Relaxed structures: P63/mcm Ti5Si3(10-10) on Pbca HfO2(010)

2 cells of Ti5Si3(10-10) on 3 of HfO2(010), with [0001] along [001]; the film is strained by +2.2% and +1.6% in the plane and −0.9% along its normal. The learned potential PET-MAD placed the film on the substrate, for up to three pairs of terminations. DFT then relaxed up to 6 Å on each side of the interface, with the rest of the substrate held and the rest of the film rigid, and the same atoms of each slab alone.

The strained slab of P63/mcm Ti5Si3(10-10) alone (24 Si and 40 Ti atoms), relaxed in r2SCAN+rVV10:
64
Lattice="0 5.2138 0 -15.1111 0 0 0 0 24" pbc="T T F"
Ti -9.152 2.05 6.57
Ti -1.596 2.05 6.57
Ti -14.591 4.656 6.569
Ti -7.036 4.656 6.569
Si -14.16 2.049 6.888
Si -6.604 2.049 6.888
Si -9.583 4.656 6.886
Si -2.028 4.656 6.886
Ti -11.872 0.746 6.995
Ti -4.316 0.746 6.995
Ti -11.871 3.352 6.994
Ti -4.316 3.352 6.994
Si -10.436 2.049 8.732
Si -2.881 2.049 8.732
Si -13.307 4.655 8.731
Si -5.751 4.655 8.731
Ti -8.093 0.746 8.897
Ti -0.538 0.746 8.897
Ti -8.094 3.353 8.898
Ti -0.538 3.353 8.898
Ti -12.874 2.049 9.464
Ti -5.319 2.049 9.464
Ti -10.868 4.656 9.464
Ti -3.313 4.656 9.464
Si -14.823 2.048 11.099
Ti -9.909 2.05 11.148
Si -7.268 2.048 11.099
Ti -2.354 2.05 11.147
Ti -13.834 4.655 11.146
Si -8.92 4.657 11.099
Ti -6.279 4.655 11.146
Si -1.364 4.657 11.099
Ti -12.8 2.044 12.715
Ti -5.245 2.044 12.715
Ti -10.943 4.66 12.714
Ti -3.388 4.66 12.714
Ti -8.095 0.746 13.247
Ti -0.539 0.746 13.247
Ti -8.094 3.352 13.245
Ti -0.538 3.352 13.245
Si -10.38 2.052 13.613
Si -2.824 2.052 13.613
Si -13.365 4.655 13.611
Si -5.809 4.655 13.611
Si -14.171 2.048 14.997
Si -6.616 2.048 14.997
Si -9.575 4.653 14.998
Si -2.02 4.653 14.998
Ti -11.873 0.744 15.346
Ti -4.317 0.744 15.346
Ti -11.875 3.351 15.349
Ti -4.319 3.351 15.349
Ti -9.038 2.046 15.888
Ti -1.482 2.046 15.888
Ti -14.705 4.654 15.887
Ti -7.15 4.654 15.887
Ti -13.557 2.05 17.409
Ti -6.001 2.05 17.409
Ti -10.19 4.661 17.408
Ti -2.634 4.661 17.408
Si -10.983 2.05 17.463
Si -3.428 2.05 17.463
Si -12.763 4.658 17.465
Si -5.207 4.658 17.465

The interface (48 Hf, 96 O, 24 Si and 40 Ti atoms), relaxed in r2SCAN+rVV10:
208
Lattice="0 5.2138 0 -15.1111 0 0 0 0 44.8" pbc="T T F"
O -13.054 3.417 6.506
O -8.017 3.417 6.506
O -2.98 3.417 6.506
O -10.538 4.408 6.509
O -5.501 4.408 6.509
O -0.464 4.408 6.509
Hf -11.42 2.945 7.514
Hf -6.383 2.945 7.514
Hf -1.346 2.945 7.514
Hf -13.939 4.876 7.513
Hf -8.902 4.876 7.513
Hf -3.865 4.876 7.513
O -12.625 1.197 8.322
O -7.588 1.197 8.322
O -2.551 1.197 8.322
O -10.107 1.41 8.322
O -5.07 1.41 8.322
O -0.033 1.41 8.322
O -15.073 3.901 8.935
O -12.554 3.921 8.934
O -10.036 3.901 8.935
O -7.517 3.921 8.934
O -4.999 3.901 8.935
O -2.48 3.921 8.934
Hf -11.321 0.232 9.77
Hf -6.284 0.232 9.77
Hf -1.247 0.232 9.77
Hf -13.84 2.375 9.77
Hf -8.803 2.375 9.77
Hf -3.766 2.375 9.77
O -14.477 0.657 10.713
O -9.44 0.657 10.713
O -4.403 0.657 10.713
O -11.959 1.951 10.714
O -6.922 1.951 10.714
O -1.885 1.951 10.714
O -14.456 3.249 11.528
O -9.419 3.249 11.528
O -4.382 3.249 11.528
O -11.938 4.573 11.528
O -6.901 4.573 11.528
O -1.864 4.573 11.528
Hf -11.304 2.79 12.469
Hf -6.267 2.79 12.469
Hf -1.23 2.79 12.469
Hf -13.823 5.031 12.469
Hf -8.786 5.031 12.469
Hf -3.749 5.031 12.469
O -10.086 1.242 13.383
O -5.049 1.242 13.383
O -0.012 1.242 13.383
O -12.605 1.365 13.383
O -7.568 1.365 13.383
O -2.531 1.365 13.383
O -12.58 3.849 13.852
O -7.543 3.849 13.852
O -2.506 3.849 13.852
O -15.099 3.972 13.852
O -10.062 3.972 13.852
O -5.025 3.972 13.852
Hf -11.362 0.183 14.766
Hf -6.325 0.183 14.766
Hf -1.288 0.183 14.766
Hf -13.881 2.424 14.766
Hf -8.844 2.424 14.766
Hf -3.807 2.424 14.766
O -13.255 0.645 15.7
O -8.218 0.645 15.7
O -3.181 0.645 15.7
O -10.736 1.962 15.7
O -5.699 1.962 15.7
O -0.662 1.962 15.7
O -13.255 3.252 16.519
O -8.218 3.252 16.519
O -3.181 3.252 16.519
O -10.736 4.569 16.519
O -5.699 4.569 16.519
O -0.662 4.569 16.519
Hf -11.362 2.79 17.453
Hf -6.325 2.79 17.453
Hf -1.288 2.79 17.453
Hf -13.881 5.031 17.453
Hf -8.844 5.031 17.453
Hf -3.807 5.031 17.453
O -12.58 1.242 18.367
O -7.543 1.242 18.367
O -2.506 1.242 18.367
O -15.099 1.365 18.367
O -10.062 1.365 18.367
O -5.025 1.365 18.367
O -10.086 3.849 18.836
O -5.049 3.849 18.836
O -0.012 3.849 18.836
O -12.605 3.972 18.836
O -7.568 3.972 18.836
O -2.531 3.972 18.836
Hf -11.304 0.183 19.75
Hf -6.267 0.183 19.75
Hf -1.23 0.183 19.75
Hf -13.823 2.424 19.75
Hf -8.786 2.424 19.75
Hf -3.749 2.424 19.75
O -14.451 0.645 20.679
O -9.418 0.643 20.659
O -4.36 0.647 20.698
O -11.936 1.965 20.659
O -6.896 1.951 20.691
O -1.889 1.938 20.769
O -9.387 3.244 21.467
O -14.477 3.266 21.5
O -4.385 3.278 21.519
O -11.937 4.562 21.476
O -6.883 4.565 21.493
O -1.856 4.565 21.539
Hf -11.311 2.781 22.407
Hf -6.295 2.783 22.446
Hf -13.792 5.026 22.45
Hf -8.765 5.05 22.382
Hf -1.169 2.77 22.5
Hf -3.747 5.019 22.468
O -15.039 1.262 23.324
O -12.552 1.335 23.315
O -10.044 1.291 23.311
O -5.077 1.301 23.294
O -7.592 1.313 23.361
O -2.497 1.246 23.636
O -10.058 4.002 23.675
O -12.544 3.816 23.803
O -7.568 3.875 23.839
O -2.465 3.82 23.877
O -5.056 3.931 23.899
O -15.018 3.961 23.901
Hf -11.27 0.157 24.685
Hf -3.846 2.449 24.708
Hf -8.947 2.503 24.668
Hf -1.126 0.135 24.779
Hf -6.428 0.221 24.824
Hf -13.671 2.346 24.874
O -10.903 2.161 25.493
O -13.108 0.513 25.612
O -4.674 0.794 25.636
O -0.405 1.904 25.611
O -7.351 1.834 25.775
O -6.599 4.598 26.744
Si -9.803 4.827 26.982
Si -11.255 2.722 27.125
Ti -7.587 2.989 27.272
Si -1.967 4.928 27.334
Ti -12.477 5.121 27.348
Ti -0.925 2.405 27.377
Si -3.528 2.764 27.37
Ti -4.702 5.211 27.415
Ti -7.371 0.048 28.836
Ti -13.164 2.507 28.858
Ti -15.025 5.097 28.964
Ti -5.492 2.481 29.064
Ti -10.285 1.208 29.184
Ti -10.268 3.821 29.328
Ti -2.735 1.227 29.411
Ti -2.713 3.837 29.526
Si -7.987 2.557 29.755
Si -12.559 5.149 29.838
Si -0.436 2.48 29.855
Si -4.999 5.138 29.902
Si -11.743 2.488 31.12
Si -8.801 5.15 31.117
Si -4.182 2.507 31.246
Si -1.232 5.173 31.213
Ti -14.04 1.218 31.58
Ti -6.519 1.241 31.561
Ti -14.047 3.825 31.559
Ti -6.505 3.833 31.578
Ti -9.327 2.544 32.053
Ti -1.79 2.539 32.138
Ti -11.198 5.106 32.092
Ti -3.63 5.127 32.151
Si -14.88 2.531 33.689
Ti -12.198 2.516 33.689
Si -7.325 2.531 33.689
Ti -4.642 2.516 33.689
Si -13.226 5.138 33.689
Ti -8.351 5.147 33.69
Si -5.67 5.138 33.689
Ti -0.795 5.147 33.69
Ti -9.326 2.532 35.27
Ti -1.77 2.532 35.27
Ti -11.226 5.136 35.269
Ti -3.67 5.136 35.269
Ti -14.053 1.226 35.86
Ti -6.498 1.226 35.86
Ti -14.054 3.834 35.862
Ti -6.498 3.834 35.862
Si -11.731 2.53 36.128
Si -4.176 2.53 36.128
Si -8.821 5.141 36.128
Si -1.265 5.141 36.128
Si -7.974 2.53 37.703
Si -0.418 2.53 37.703
Si -12.575 5.138 37.699
Si -5.019 5.138 37.699
Ti -10.275 1.228 37.865
Ti -2.72 1.228 37.865
Ti -10.276 3.833 37.863
Ti -2.72 3.833 37.863
Ti -13.03 2.531 38.29
Ti -5.474 2.531 38.29
Ti -15.074 5.137 38.287
Ti -7.519 5.137 38.287

The strained slab of P63/mcm Ti5Si3(10-10) alone (24 Si and 40 Ti atoms), relaxed in r2SCAN+rVV10:
64
Lattice="0 5.2138 0 -15.1111 0 0 0 0 24" pbc="T T F"
Si -11.139 2.392 6.481
Si -3.584 2.392 6.481
Si -9.473 5.001 6.481
Si -1.918 5.001 6.481
Ti -8.555 2.394 6.558
Ti -1 2.394 6.558
Ti -12.057 4.999 6.558
Ti -4.502 4.999 6.558
Ti -13.126 2.392 8.075
Ti -5.57 2.392 8.075
Ti -15.043 5 8.075
Ti -7.487 5 8.075
Ti -10.306 1.09 8.617
Ti -2.751 1.09 8.617
Ti -10.306 3.697 8.618
Ti -2.75 3.697 8.618
Si -8 2.393 8.978
Si -0.444 2.393 8.978
Si -12.613 5 8.978
Si -5.058 5 8.978
Si -11.789 2.393 10.368
Si -4.233 2.393 10.368
Si -8.824 5.001 10.368
Si -1.268 5.001 10.368
Ti -14.084 1.09 10.729
Ti -6.528 1.09 10.729
Ti -14.084 3.697 10.73
Ti -6.529 3.697 10.73
Ti -9.376 2.394 11.279
Ti -1.82 2.394 11.279
Ti -11.237 4.999 11.279
Ti -3.682 4.999 11.279
Si -14.911 2.394 12.864
Ti -12.229 2.379 12.864
Si -7.356 2.394 12.864
Ti -4.673 2.379 12.864
Si -13.257 5.001 12.863
Ti -8.382 5.011 12.864
Si -5.701 5.001 12.863
Ti -0.826 5.011 12.864
Ti -9.357 2.395 14.445
Ti -1.801 2.395 14.445
Ti -11.257 4.999 14.444
Ti -3.701 4.999 14.444
Ti -14.084 1.089 15.034
Ti -6.529 1.089 15.034
Ti -14.085 3.697 15.037
Ti -6.529 3.697 15.037
Si -11.762 2.393 15.303
Si -4.207 2.393 15.303
Si -8.852 5.005 15.303
Si -1.296 5.005 15.303
Si -8.005 2.393 16.878
Si -0.449 2.393 16.878
Si -12.605 5.002 16.873
Si -5.05 5.002 16.873
Ti -10.306 1.091 17.04
Ti -2.751 1.091 17.04
Ti -10.307 3.696 17.038
Ti -2.751 3.696 17.038
Ti -13.061 2.395 17.465
Ti -5.505 2.395 17.465
Ti -15.105 5 17.462
Ti -7.55 5 17.462

The interface (48 Hf, 96 O, 24 Si and 40 Ti atoms), relaxed in r2SCAN+rVV10:
208
Lattice="0 5.2138 0 -15.1111 0 0 0 0 46.08" pbc="T T F"
O -13.054 3.417 7.093
O -8.017 3.417 7.093
O -2.98 3.417 7.093
O -10.538 4.408 7.095
O -5.501 4.408 7.095
O -0.464 4.408 7.095
Hf -11.42 2.945 8.101
Hf -6.383 2.945 8.101
Hf -1.346 2.945 8.101
Hf -13.939 4.876 8.1
Hf -8.902 4.876 8.1
Hf -3.865 4.876 8.1
O -12.625 1.197 8.908
O -7.588 1.197 8.908
O -2.551 1.197 8.908
O -10.107 1.41 8.909
O -5.07 1.41 8.909
O -0.033 1.41 8.909
O -15.073 3.901 9.522
O -12.554 3.921 9.521
O -10.036 3.901 9.522
O -7.517 3.921 9.521
O -4.999 3.901 9.522
O -2.48 3.921 9.521
Hf -11.321 0.232 10.356
Hf -6.284 0.232 10.356
Hf -1.247 0.232 10.356
Hf -13.84 2.375 10.357
Hf -8.803 2.375 10.357
Hf -3.766 2.375 10.357
O -14.477 0.657 11.299
O -9.44 0.657 11.299
O -4.403 0.657 11.299
O -11.959 1.951 11.301
O -6.922 1.951 11.301
O -1.885 1.951 11.301
O -14.456 3.249 12.115
O -9.419 3.249 12.115
O -4.382 3.249 12.115
O -11.938 4.573 12.115
O -6.901 4.573 12.115
O -1.864 4.573 12.115
Hf -11.304 2.79 13.056
Hf -6.267 2.79 13.056
Hf -1.23 2.79 13.056
Hf -13.823 5.031 13.056
Hf -8.786 5.031 13.056
Hf -3.749 5.031 13.056
O -10.086 1.242 13.97
O -5.049 1.242 13.97
O -0.012 1.242 13.97
O -12.605 1.365 13.97
O -7.568 1.365 13.97
O -2.531 1.365 13.97
O -12.58 3.849 14.439
O -7.543 3.849 14.439
O -2.506 3.849 14.439
O -15.099 3.972 14.439
O -10.062 3.972 14.439
O -5.025 3.972 14.439
Hf -11.362 0.183 15.353
Hf -6.325 0.183 15.353
Hf -1.288 0.183 15.353
Hf -13.881 2.424 15.353
Hf -8.844 2.424 15.353
Hf -3.807 2.424 15.353
O -13.255 0.645 16.287
O -8.218 0.645 16.287
O -3.181 0.645 16.287
O -10.736 1.962 16.287
O -5.699 1.962 16.287
O -0.662 1.962 16.287
O -13.255 3.252 17.106
O -8.218 3.252 17.106
O -3.181 3.252 17.106
O -10.736 4.569 17.106
O -5.699 4.569 17.106
O -0.662 4.569 17.106
Hf -11.362 2.79 18.04
Hf -6.325 2.79 18.04
Hf -1.288 2.79 18.04
Hf -13.881 5.031 18.04
Hf -8.844 5.031 18.04
Hf -3.807 5.031 18.04
O -12.58 1.242 18.954
O -7.543 1.242 18.954
O -2.506 1.242 18.954
O -15.099 1.365 18.954
O -10.062 1.365 18.954
O -5.025 1.365 18.954
O -10.086 3.849 19.422
O -5.049 3.849 19.422
O -0.012 3.849 19.422
O -12.605 3.972 19.422
O -7.568 3.972 19.422
O -2.531 3.972 19.422
Hf -11.304 0.183 20.336
Hf -6.267 0.183 20.336
Hf -1.23 0.183 20.336
Hf -13.823 2.424 20.336
Hf -8.786 2.424 20.336
Hf -3.749 2.424 20.336
O -4.374 0.636 21.262
O -14.487 0.671 21.318
O -9.421 0.664 21.287
O -6.942 1.918 21.331
O -1.865 1.947 21.299
O -11.94 1.96 21.266
O -4.393 3.238 22.07
O -14.44 3.254 22.087
O -9.401 3.298 22.066
O -1.848 4.535 22.077
O -11.954 4.57 22.058
O -6.877 4.555 22.089
Hf -6.248 2.739 23.043
Hf -11.297 2.792 22.995
Hf -3.705 5.015 22.999
Hf -13.788 5.06 23.038
Hf -8.726 5.081 23.03
Hf -1.188 2.783 23.053
O -5.01 1.241 23.919
O -2.484 1.276 23.942
O -10.05 1.377 23.911
O -12.585 1.303 23.95
O -7.516 1.252 24.215
O -15.068 1.374 24.153
O -7.479 3.797 24.389
O -2.462 3.832 24.437
O -12.52 3.851 24.385
O -4.981 3.925 24.367
O -15.027 4.027 24.399
O -10.008 4.049 24.365
Hf -3.804 2.382 25.301
Hf -8.888 2.556 25.261
Hf -6.167 0.02 25.424
Hf -11.359 0.166 25.407
Hf -1.201 0.172 25.394
Hf -13.782 2.515 25.417
O -9.871 1.192 26.412
O -5.15 1.375 26.439
O -12.321 1.631 26.412
O -2.536 1.32 26.488
O -7.686 0.01 26.832
O -1.169 4.043 26.921
Si -14.987 1.393 27.656
Si -4.576 3.936 27.672
Si -12.116 4.067 27.699
Si -7.512 1.531 27.817
Ti -9.639 5.127 27.947
Ti -2.199 2.694 28.019
Ti -9.852 2.532 28.075
Ti -2.27 0.08 28.188
Ti -12.579 1.36 28.389
Ti -14.658 4.002 28.354
Ti -7.038 3.993 28.383
Ti -5.074 1.397 28.572
Si -10.636 1.185 30.109
Ti -0.42 1.317 30.121
Ti -11.614 3.801 30.129
Si -8.926 3.896 30.119
Ti -4.072 4.05 30.147
Ti -7.942 1.236 30.186
Si -3.084 1.464 30.161
Si -1.379 3.883 30.17
Ti -12.616 1.284 31.73
Ti -5.076 1.326 31.738
Ti -14.479 3.919 31.722
Ti -6.924 3.892 31.725
Ti -2.226 0.029 32.227
Ti -9.785 2.586 32.228
Ti -2.212 2.632 32.298
Ti -9.77 5.199 32.267
Si -15.041 1.306 32.635
Si -7.485 1.306 32.635
Si -12.061 3.913 32.637
Si -4.506 3.913 32.637
Si -11.264 1.304 34.01
Si -3.708 1.304 34.01
Si -8.282 3.912 34.01
Si -0.727 3.912 34.01
Ti -13.551 0.001 34.382
Ti -5.996 0.001 34.382
Ti -13.552 2.609 34.379
Ti -5.996 2.609 34.379
Ti -8.85 1.301 34.916
Ti -1.295 1.301 34.916
Ti -10.694 3.908 34.915
Ti -3.139 3.908 34.915
Si -14.408 1.309 36.501
Ti -11.68 1.303 36.48
Si -6.853 1.309 36.501
Ti -4.125 1.303 36.48
Si -12.692 3.912 36.501
Ti -7.866 3.912 36.479
Si -5.137 3.912 36.501
Ti -0.31 3.912 36.479
Ti -8.82 1.315 38.133
Ti -1.264 1.315 38.133
Ti -10.723 3.925 38.132
Ti -3.167 3.925 38.132
Ti -13.549 0.006 38.589
Ti -5.994 0.006 38.589
Ti -13.556 2.615 38.593
Ti -6.001 2.615 38.593
Si -11.289 1.32 38.992
Si -3.734 1.32 38.992
Si -8.259 3.926 38.991
Si -0.704 3.926 38.991

The strained slab of P63/mcm Ti5Si3(10-10) alone (24 Si and 40 Ti atoms), relaxed in r2SCAN+rVV10:
64
Lattice="0 5.2138 0 -15.1111 0 0 0 0 25.6" pbc="T T F"
Si -15.011 1.332 7.12
Si -7.455 1.329 7.12
Si -12.017 3.939 7.12
Si -4.462 3.936 7.12
Ti -9.734 0.025 7.511
Ti -2.178 0.025 7.508
Ti -9.739 2.631 7.508
Ti -2.182 2.631 7.511
Ti -12.567 1.33 7.975
Ti -5.012 1.329 7.975
Ti -14.462 3.938 7.974
Ti -6.906 3.937 7.974
Si -10.598 1.329 9.603
Ti -7.911 1.325 9.631
Si -3.043 1.325 9.603
Ti -0.355 1.327 9.631
Ti -11.562 3.934 9.633
Si -8.875 3.932 9.602
Ti -4.007 3.931 9.633
Si -1.319 3.936 9.602
Ti -12.593 1.327 11.21
Ti -5.038 1.327 11.21
Ti -14.435 3.934 11.21
Ti -6.88 3.933 11.21
Ti -9.737 0.023 11.736
Ti -2.181 0.023 11.737
Ti -9.737 2.63 11.738
Ti -2.182 2.63 11.736
Si -15.005 1.327 12.113
Si -7.449 1.327 12.113
Si -12.025 3.934 12.115
Si -4.47 3.934 12.115
Si -11.228 1.325 13.488
Si -3.672 1.325 13.488
Si -8.246 3.933 13.488
Si -0.691 3.933 13.488
Ti -13.515 0.022 13.861
Ti -5.96 0.022 13.861
Ti -13.516 2.63 13.857
Ti -5.96 2.63 13.857
Ti -8.814 1.322 14.394
Ti -1.259 1.322 14.394
Ti -10.658 3.929 14.393
Ti -3.103 3.929 14.393
Si -14.372 1.33 15.98
Ti -11.645 1.325 15.958
Si -6.817 1.33 15.98
Ti -4.089 1.325 15.958
Si -12.656 3.933 15.979
Ti -7.83 3.933 15.957
Si -5.101 3.933 15.979
Ti -0.274 3.933 15.957
Ti -8.784 1.336 17.612
Ti -1.228 1.336 17.612
Ti -10.687 3.946 17.61
Ti -3.131 3.946 17.61
Ti -13.513 0.028 18.067
Ti -5.958 0.028 18.067
Ti -13.52 2.636 18.071
Ti -5.965 2.636 18.071
Si -11.253 1.341 18.47
Si -3.698 1.341 18.47
Si -8.223 3.947 18.469
Si -0.667 3.947 18.469
